Relaxed surfaces of YLuCu2O4 (R-3m)

Miller indices refer to the conventional cell with roughly a = 3.5 Å, c = 34.3 Å. A slab's termination, or an adsorbate's site, needn't be the most stable one. Unless it was free, the lattice is the bulk crystal's, which may come from another functional.

A (10-14) slab (8 Cu, 4 Lu, 16 O and 4 Y atoms), relaxed in r2SCAN+rVV10:
32
Lattice="3.4819 0 0 0 12.1031 0 0 0 25.0566" pbc="T T F"
O 0 7.686 7.791
O 0 1.714 7.959
Cu 0 6.004 8.407
Y 1.741 8.834 8.363
Cu 0 12.084 8.412
Lu 1.741 2.81 8.525
O 0 10.314 8.778
O 0 4.264 8.899
O 1.741 8.817 10.558
O 1.741 2.806 10.654
Lu 0 4.182 11.106
Y 0 10.22 11.052
Cu 1.741 7.119 11.199
Cu 1.741 1.091 11.26
O 1.741 5.394 11.765
O 1.741 11.461 11.771
O 0 3.704 13.291
O 0 9.74 13.286
Cu 0 8.007 13.797
Cu 0 1.979 13.858
Lu 1.741 4.916 13.95
Y 1.741 10.981 14.004
O 0 6.292 14.402
O 0 0.281 14.499
O 1.741 4.834 16.157
O 1.741 10.887 16.278
Lu 0 6.288 16.532
Cu 1.741 3.094 16.65
Cu 1.741 9.117 16.644
Y 0 0.264 16.693
O 1.741 7.384 17.098
O 1.741 1.412 17.266

A (10-14) slab (12 Cu, 6 Lu, 24 O and 6 Y atoms), relaxed in r2SCAN+rVV10 with the first 16 atoms held:
48
Lattice="3.4819 0 0 0 12.1031 0 0 0 30.745" pbc="T T F"
O 0 3.762 13.338
O 0 9.778 13.351
Cu 0 2.041 13.945
Lu 1.741 5.05 13.95
Cu 0 8.059 13.956
Y 1.741 11.101 13.95
O 0 0.321 14.55
O 0 6.338 14.562
O 1.741 4.763 16.183
O 1.741 10.78 16.195
Y 0 0 16.795
Cu 1.741 3.042 16.789
Lu 0 6.052 16.795
Cu 1.741 9.061 16.8
O 1.741 1.323 17.394
O 1.741 7.34 17.407
O 0 7.684 7.788
O 0 1.715 7.97
Y 1.741 8.842 8.344
Cu 0 6.005 8.425
Cu 0 12.084 8.439
Lu 1.741 2.819 8.526
O 0 10.31 8.8
O 0 4.266 8.928
O 1.741 8.772 10.538
O 1.741 2.778 10.657
Lu 0 4.129 11.142
Cu 1.741 7.07 11.146
Y 0 10.138 11.074
Cu 1.741 1.045 11.196
O 1.741 11.42 11.71
O 1.741 5.37 11.757
O 0 5.731 18.988
O 0 11.785 19.035
Cu 0 10.056 19.549
Cu 0 4.031 19.599
Lu 1.741 6.972 19.603
Y 1.741 0.963 19.671
O 0 8.323 20.088
O 0 2.329 20.207
O 1.741 6.835 21.817
O 1.741 0.791 21.944
Lu 0 8.282 22.219
Cu 1.741 5.096 22.32
Cu 1.741 11.12 22.306
Y 0 2.26 22.401
O 1.741 9.386 22.775
O 1.741 3.417 22.957
